Relaxed structures: Fd-3m YNi2(111) on P-3m1 CaMg2As2(0001)

3 cells of YNi2(111) on 4 of CaMg2As2(0001), with [11-2] along [11-20]; the film is strained by −0.3% and −0.3% in the plane and +0.4% along its normal. The learned potential PET-MAD placed the film on the substrate, for up to three pairs of terminations. DFT then relaxed up to 6 Å on each side of the interface, with the rest of the substrate held and the rest of the film rigid, and the same atoms of each slab alone.

The interface (24 As, 12 Ca, 24 Mg, 36 Ni and 18 Y atoms), relaxed in r2SCAN+rVV10:
114
Lattice="8.6709 0 0 -4.3354 7.5092 0 0 0 46.08" pbc="T T F"
Mg 2.165 1.256 7.006
Mg 6.5 1.256 7.006
Mg -0.003 5.011 7.006
Mg 4.333 5.011 7.006
As -0.002 2.506 7.625
As 4.334 2.506 7.625
As -2.17 6.261 7.625
As 2.166 6.261 7.625
Ca 0.004 0.004 9.459
Ca 4.339 0.004 9.459
Ca -2.164 3.759 9.459
Ca 2.171 3.759 9.459
As 2.168 1.251 11.206
As 6.503 1.251 11.206
As 0 5.006 11.206
As 4.336 5.006 11.206
Mg 0 2.503 12.025
Mg 4.335 2.503 12.025
Mg -2.168 6.258 12.025
Mg 2.168 6.258 12.025
Mg 2.168 1.252 13.927
Mg 6.503 1.252 13.927
Mg 0 5.006 13.927
Mg 4.335 5.006 13.927
As 0 2.503 14.746
As 4.335 2.503 14.746
As -2.168 6.258 14.746
As 2.168 6.258 14.746
Ca 0 0 16.526
Ca 4.335 0 16.526
Ca -2.168 3.755 16.526
Ca 2.168 3.755 16.526
As 2.168 1.252 18.306
As 6.503 1.252 18.306
As 0 5.006 18.306
As 4.335 5.006 18.306
Mg 0 2.503 19.124
Mg 4.335 2.503 19.124
Mg -2.168 6.258 19.124
Mg 2.168 6.258 19.124
Mg 2.168 1.252 21.026
Mg 6.503 1.252 21.026
Mg 0 5.006 21.026
Mg 4.335 5.006 21.026
As 4.345 2.493 21.794
As -2.16 6.265 21.8
As -0.002 2.512 21.911
As 2.159 6.256 21.873
Ca 2.331 3.69 23.498
Ca 6.328 3.875 23.561
Ca -4.213 7.431 23.583
Ca 4.169 0.109 23.705
As 6.465 1.234 25.221
Mg -0.102 2.668 25.234
As 4.353 4.955 25.393
As -0.21 5.159 25.408
As 2.07 1.301 25.496
Mg 2.215 6.221 25.483
Mg -2.459 6.055 27.055
Y 5.169 2.823 27.254
Mg 1.902 3.574 27.303
Ni -0.798 3.916 27.497
Y -0.237 0.887 27.61
Ni 2.982 1.124 27.607
Ni 3.556 5.638 27.591
Y 0.518 6.484 27.94
Ni 6.967 2.452 29.396
Ni 4.748 1.191 29.496
Ni 0.427 3.688 29.528
Ni -1.723 4.991 29.456
Ni 4.83 6.258 29.508
Ni 2.574 2.439 29.552
Ni 2.478 4.963 29.553
Ni -1.722 7.409 29.557
Ni 2.566 7.421 29.558
Y 4.745 3.738 30.597
Y 0.437 1.211 30.882
Y 0.406 6.196 31.087
Ni 6.213 1.226 31.506
Ni 1.847 3.712 31.566
Ni -2.453 6.199 31.568
Y 3.326 1.275 32.038
Y -1.101 3.68 32.022
Y 3.377 6.168 32.033
Ni 7.652 1.205 33.574
Ni 1.148 2.455 33.579
Ni 5.486 2.454 33.576
Ni 3.317 3.708 33.574
Ni 1.151 4.957 33.576
Ni 5.484 4.958 33.579
Ni -1.019 6.211 33.574
Ni -3.184 7.46 33.576
Ni 1.148 7.461 33.579
Y 3.316 1.204 35.101
Y -1.019 3.707 35.101
Y 3.316 6.21 35.101
Ni 0.426 1.204 35.614
Ni 4.762 3.708 35.614
Ni 0.426 6.211 35.614
Y 6.208 1.204 36.118
Y 1.873 3.707 36.118
Y -2.463 6.21 36.118
Ni 1.87 1.2 37.644
Ni -0.293 2.454 37.643
Ni 4.04 2.451 37.643
Ni 6.205 3.703 37.644
Ni -0.296 4.954 37.643
Ni 4.043 4.957 37.643
Ni 1.87 6.206 37.644
Ni -0.293 7.46 37.643
Ni 4.04 7.457 37.643
Y 6.221 1.198 39.163
Y 1.886 3.701 39.163
Y -2.45 6.204 39.163

The strained slab of Fd-3m YNi2(111) alone (36 Ni and 18 Y atoms), relaxed in r2SCAN+rVV10:
54
Lattice="8.6709 0 0 -4.3354 7.5092 0 0 0 25.6" pbc="T T F"
Y 0.433 1.186 7.126
Ni 3.324 1.187 7.069
Ni -1.011 3.69 7.069
Y 4.769 3.689 7.126
Y 0.433 6.192 7.126
Ni 3.324 6.193 7.069
Ni 4.781 1.176 8.894
Ni 2.587 2.443 8.894
Ni 6.924 2.417 8.889
Ni 0.446 3.679 8.894
Ni -1.749 4.947 8.894
Ni 2.589 4.919 8.889
Ni 4.781 6.183 8.894
Ni -1.747 7.423 8.889
Ni 2.587 7.45 8.894
Y 0.428 1.176 10.338
Y 4.763 3.679 10.338
Y 0.428 6.182 10.338
Ni 6.21 1.177 10.918
Ni 1.874 3.68 10.918
Ni -2.461 6.184 10.918
Y 3.317 1.174 11.408
Y -1.018 3.677 11.408
Y 3.317 6.18 11.408
Ni 7.657 1.181 12.948
Ni 3.321 3.684 12.948
Ni -1.014 6.187 12.948
Ni 1.153 2.431 12.953
Ni 5.491 2.429 12.95
Ni 1.156 4.933 12.95
Ni 5.488 4.934 12.953
Ni -3.18 7.435 12.95
Ni 1.153 7.437 12.953
Y 3.321 1.18 14.475
Y -1.014 3.683 14.475
Y 3.321 6.186 14.475
Ni 0.431 1.18 14.988
Ni 4.766 3.683 14.988
Ni 0.431 6.186 14.988
Y 6.213 1.18 15.492
Y 1.877 3.683 15.492
Y -2.458 6.186 15.492
Ni 1.874 1.175 17.018
Ni -0.288 2.43 17.017
Ni 4.045 2.427 17.017
Ni 6.21 3.678 17.018
Ni -0.291 4.93 17.017
Ni 4.047 4.933 17.017
Ni 1.874 6.181 17.018
Ni -0.288 7.436 17.017
Ni 4.045 7.433 17.017
Y 6.226 1.174 18.537
Y 1.89 3.677 18.537
Y -2.445 6.18 18.537

The interface (24 As, 12 Ca, 24 Mg, 36 Ni and 18 Y atoms), relaxed in r2SCAN+rVV10:
114
Lattice="8.6709 0 0 -4.3354 7.5092 0 0 0 46.08" pbc="T T F"
Mg 2.165 1.256 7.016
Mg 6.5 1.256 7.016
Mg -0.003 5.011 7.016
Mg 4.333 5.011 7.016
As -0.002 2.506 7.635
As 4.334 2.506 7.635
As -2.17 6.261 7.635
As 2.166 6.261 7.635
Ca 0.004 0.004 9.469
Ca 4.339 0.004 9.469
Ca -2.164 3.759 9.469
Ca 2.171 3.759 9.469
As 2.168 1.251 11.217
As 6.503 1.251 11.217
As 0 5.006 11.217
As 4.336 5.006 11.217
Mg 0 2.503 12.035
Mg 4.335 2.503 12.035
Mg -2.168 6.258 12.035
Mg 2.168 6.258 12.035
Mg 2.168 1.252 13.937
Mg 6.503 1.252 13.937
Mg 0 5.006 13.937
Mg 4.335 5.006 13.937
As 0 2.503 14.756
As 4.335 2.503 14.756
As -2.168 6.258 14.756
As 2.168 6.258 14.756
Ca 0 0 16.536
Ca 4.335 0 16.536
Ca -2.168 3.755 16.536
Ca 2.168 3.755 16.536
As 2.168 1.252 18.316
As 6.503 1.252 18.316
As 0 5.006 18.316
As 4.335 5.006 18.316
Mg 0 2.503 19.134
Mg 4.335 2.503 19.134
Mg -2.168 6.258 19.134
Mg 2.168 6.258 19.134
Mg 2.168 1.252 21.037
Mg 6.503 1.252 21.037
Mg 0 5.006 21.037
Mg 4.335 5.006 21.037
As -2.168 6.248 21.839
As -0.006 2.497 21.871
As 4.346 2.507 21.865
As 2.175 6.257 21.853
Ca -0.015 7.508 23.54
Ca 2.179 3.724 23.645
Ca -4.293 7.462 23.612
Ca -2.165 3.78 23.658
As 2.187 1.181 25.284
As 0.022 5.121 25.278
As 4.353 4.982 25.465
As 6.602 1.218 25.594
Y 2.159 6.146 26.723
Mg 4.187 0.66 26.839
Mg -0.583 3.231 26.863
Mg 0.322 0.627 26.974
Mg 5.331 3.166 27.032
Y -2.048 5.893 27.347
Y 2.357 3.07 27.536
Ni 2.251 0.705 29.137
Ni 4.255 2.034 29.095
Ni 0.286 2.213 29.094
Ni -1.872 3.59 29.09
Ni 0.275 4.616 29.138
Ni 0.054 7.008 29.093
Y 6.649 0.95 29.188
Ni 4.509 4.484 29.228
Ni 4.534 6.88 29.16
Ni 2.392 5.656 29.262
Y -1.971 5.819 30.725
Y 2.327 3.304 30.793
Ni 3.707 0.813 31.166
Ni -0.51 3.383 31.18
Ni 3.858 5.735 31.196
Y 0.549 0.801 31.582
Y 5.397 3.049 31.6
Y 1.07 6.126 31.613
Ni 5.239 0.823 33.223
Ni 3.074 2.072 33.225
Ni 7.406 2.073 33.228
Ni 0.904 3.326 33.223
Ni -1.262 4.575 33.225
Ni 3.071 4.577 33.228
Ni 5.239 5.829 33.223
Ni -1.264 7.079 33.228
Ni 3.074 7.078 33.225
Y 0.904 0.821 34.774
Y 5.24 3.324 34.774
Y 0.904 5.827 34.774
Ni 6.684 0.821 35.243
Ni 2.349 3.325 35.243
Ni -1.987 5.828 35.243
Y 3.794 0.821 35.826
Y -0.541 3.324 35.826
Y 3.794 5.827 35.826
Ni 8.11 0.822 37.279
Ni 1.636 2.09 37.278
Ni 5.972 2.056 37.279
Ni 3.774 3.325 37.279
Ni 1.637 4.559 37.279
Ni 5.972 4.593 37.278
Ni -0.561 5.828 37.279
Ni -2.699 7.062 37.279
Ni 1.636 7.096 37.278
Y 3.801 0.822 39.028
Y -0.535 3.325 39.028
Y 3.801 5.828 39.028
Ni 0.91 0.825 39.111
Ni 5.246 3.328 39.111
Ni 0.91 5.831 39.111

The strained slab of Fd-3m YNi2(111) alone (36 Ni and 18 Y atoms), relaxed in r2SCAN+rVV10:
54
Lattice="8.6709 0 0 -4.3354 7.5092 0 0 0 25.6" pbc="T T F"
Y 6.705 0.767 7.077
Y 2.405 3.273 7.083
Y -1.942 5.819 7.08
Ni 2.376 0.771 8.596
Ni 0.218 2.024 8.594
Ni 4.548 2.047 8.591
Ni 6.711 3.294 8.594
Ni 0.227 4.543 8.592
Ni 4.563 4.535 8.609
Ni 2.378 5.787 8.611
Ni 0.235 7.039 8.598
Ni 4.553 7.047 8.601
Y 6.723 0.791 10.114
Y 2.388 3.289 10.117
Y -1.944 5.795 10.116
Ni 3.831 0.785 10.61
Ni -0.505 3.287 10.607
Ni 3.832 5.791 10.615
Y 0.939 0.785 11.143
Y 5.277 3.291 11.146
Y 0.943 5.788 11.148
Ni 5.279 0.79 12.667
Ni 3.114 2.038 12.669
Ni 7.446 2.04 12.672
Ni 0.944 3.293 12.667
Ni -1.222 4.542 12.669
Ni 3.111 4.543 12.672
Ni 5.279 5.796 12.667
Ni -1.225 7.046 12.672
Ni 3.114 7.044 12.669
Y 0.944 0.788 14.218
Y 5.279 3.291 14.218
Y 0.944 5.794 14.218
Ni 6.724 0.788 14.687
Ni 2.389 3.291 14.687
Ni -1.947 5.794 14.687
Y 3.834 0.787 15.27
Y -0.501 3.29 15.27
Y 3.834 5.793 15.27
Ni 8.149 0.788 16.724
Ni 6.012 2.022 16.723
Ni 1.676 2.057 16.722
Ni 3.814 3.292 16.724
Ni 1.677 4.525 16.723
Ni 6.011 4.56 16.722
Ni -0.522 5.795 16.724
Ni -2.659 7.029 16.723
Ni 1.676 7.063 16.722
Y 3.84 0.789 18.472
Y -0.495 3.292 18.472
Y 3.84 5.795 18.472
Ni 0.95 0.792 18.555
Ni 5.285 3.295 18.555
Ni 0.95 5.798 18.555

The interface (24 As, 12 Ca, 24 Mg, 36 Ni and 18 Y atoms), relaxed in r2SCAN+rVV10:
114
Lattice="8.6709 0 0 -4.3354 7.5092 0 0 0 46.08" pbc="T T F"
Mg 2.165 1.256 6.905
Mg 6.5 1.256 6.905
Mg -0.003 5.011 6.905
Mg 4.333 5.011 6.905
As -0.002 2.506 7.524
As 4.334 2.506 7.524
As -2.17 6.261 7.524
As 2.166 6.261 7.524
Ca 0.004 0.004 9.358
Ca 4.339 0.004 9.358
Ca -2.164 3.759 9.358
Ca 2.171 3.759 9.358
As 2.168 1.251 11.106
As 6.503 1.251 11.106
As 0 5.006 11.106
As 4.336 5.006 11.106
Mg 0 2.503 11.924
Mg 4.335 2.503 11.924
Mg -2.168 6.258 11.924
Mg 2.168 6.258 11.924
Mg 2.168 1.252 13.827
Mg 6.503 1.252 13.827
Mg 0 5.006 13.827
Mg 4.335 5.006 13.827
As 0 2.503 14.645
As 4.335 2.503 14.645
As -2.168 6.258 14.645
As 2.168 6.258 14.645
Ca 0 0 16.425
Ca 4.335 0 16.425
Ca -2.168 3.755 16.425
Ca 2.168 3.755 16.425
As 2.168 1.252 18.205
As 6.503 1.252 18.205
As 0 5.006 18.205
As 4.335 5.006 18.205
Mg 0 2.503 19.024
Mg 4.335 2.503 19.024
Mg -2.168 6.258 19.024
Mg 2.168 6.258 19.024
Mg 2.168 1.252 20.926
Mg 6.503 1.252 20.926
Mg 0 5.006 20.926
Mg 4.335 5.006 20.926
As 0.008 2.512 21.749
As 4.316 2.509 21.744
As 2.171 6.24 21.748
As -2.174 6.255 21.746
Ca -2.203 3.839 23.481
Ca 2.157 3.752 23.533
Ca -0.07 7.416 23.495
Ca -4.245 7.475 23.52
As 6.498 1.235 24.697
As 0.093 5.102 25.533
As 2.029 1.234 25.596
As 4.274 4.838 25.684
Mg -0.486 2.522 26.123
Mg 2.487 6.846 26.449
Y 4.728 2.058 26.57
Mg -2.166 6.096 26.693
Mg 2.007 3.661 26.857
Y 0.609 0.852 28.664
Y 0.523 5.85 28.731
Ni 6.364 0.707 28.958
Y 3.994 5.057 28.981
Ni 1.797 3.406 29.325
Ni -2.205 6.119 29.302
Y -1.466 3.349 29.421
Y 3.645 1.26 29.654
Ni 7.753 0.994 31.083
Ni 1.203 7.238 31.148
Ni 1.224 2.179 31.231
Ni 5.579 2.212 31.238
Ni 3.391 3.461 31.239
Ni 1.185 4.705 31.223
Ni 5.619 4.718 31.219
Ni -3.052 7.271 31.197
Ni -0.898 5.982 31.255
Y 3.394 6.019 32.303
Y -0.897 3.463 32.633
Y 3.393 0.955 32.753
Ni 0.5 0.967 33.258
Ni 4.861 3.47 33.252
Ni 0.528 5.997 33.257
Y 6.336 0.925 33.724
Y 1.995 3.545 33.739
Y -2.447 5.949 33.733
Ni 1.952 0.973 35.271
Ni -0.195 2.213 35.272
Ni 4.139 2.234 35.272
Ni 6.287 3.476 35.271
Ni -0.196 4.737 35.272
Ni 4.14 4.716 35.272
Ni 1.952 5.98 35.271
Ni -0.195 7.219 35.272
Ni 4.139 7.24 35.272
Y 6.302 0.971 36.808
Y 1.967 3.474 36.808
Y -2.369 5.977 36.808
Ni 3.411 0.972 37.257
Ni -0.924 3.475 37.257
Ni 3.411 5.979 37.257
Y 0.52 0.971 38.133
Y 4.856 3.474 38.133
Y 0.52 5.977 38.133
Ni 4.862 0.968 39.205
Ni 2.683 2.227 39.205
Ni 7.017 2.215 39.204
Ni 0.527 3.471 39.205
Ni -1.652 4.731 39.205
Ni 2.682 4.718 39.204
Ni 4.862 5.975 39.205
Ni -1.654 7.221 39.204
Ni 2.683 7.234 39.205

The strained slab of Fd-3m YNi2(111) alone (36 Ni and 18 Y atoms), relaxed in r2SCAN+rVV10:
54
Lattice="8.6709 0 0 -4.3354 7.5092 0 0 0 25.6" pbc="T T F"
Y 5.956 1.601 6.614
Y 0.229 0.378 8.523
Y 1.11 5.904 8.525
Y 4.403 4.18 8.608
Ni 6.224 1.032 8.982
Ni 1.835 3.321 9.002
Ni -2.248 5.964 9.008
Y 3.406 0.994 9.238
Y -1.001 3.445 9.245
Ni 7.712 1.066 10.923
Ni 1.186 2.159 10.941
Ni 5.518 2.261 10.912
Ni 1.139 4.644 10.929
Ni -0.895 5.964 10.932
Ni -3.027 7.248 10.92
Ni 1.119 7.276 10.924
Ni 3.347 3.368 10.954
Ni 5.643 4.689 10.956
Y 3.372 5.98 11.766
Y 3.384 0.957 12.465
Y -0.952 3.463 12.468
Ni 0.488 0.956 12.981
Ni 4.836 3.449 12.979
Ni 0.495 5.97 12.98
Y 6.334 0.85 13.462
Y 1.999 3.565 13.461
Y -2.524 5.964 13.456
Ni 1.926 0.96 15
Ni -0.221 2.2 15.001
Ni 4.113 2.22 15.001
Ni 6.261 3.463 15
Ni -0.222 4.723 15.001
Ni 4.114 4.703 15.001
Ni 1.926 5.966 15
Ni -0.221 7.206 15.001
Ni 4.113 7.227 15.001
Y 6.276 0.958 16.538
Y 1.94 3.461 16.538
Y -2.395 5.964 16.538
Ni 3.385 0.959 16.986
Ni -0.95 3.462 16.986
Ni 3.385 5.965 16.986
Y 0.494 0.958 17.862
Y 4.83 3.461 17.862
Y 0.494 5.964 17.862
Ni 4.836 0.955 18.934
Ni 2.657 2.214 18.934
Ni 6.991 2.201 18.933
Ni 0.501 3.458 18.934
Ni -1.678 4.717 18.934
Ni 2.656 4.704 18.933
Ni 4.836 5.961 18.934
Ni -1.68 7.207 18.933
Ni 2.657 7.22 18.934
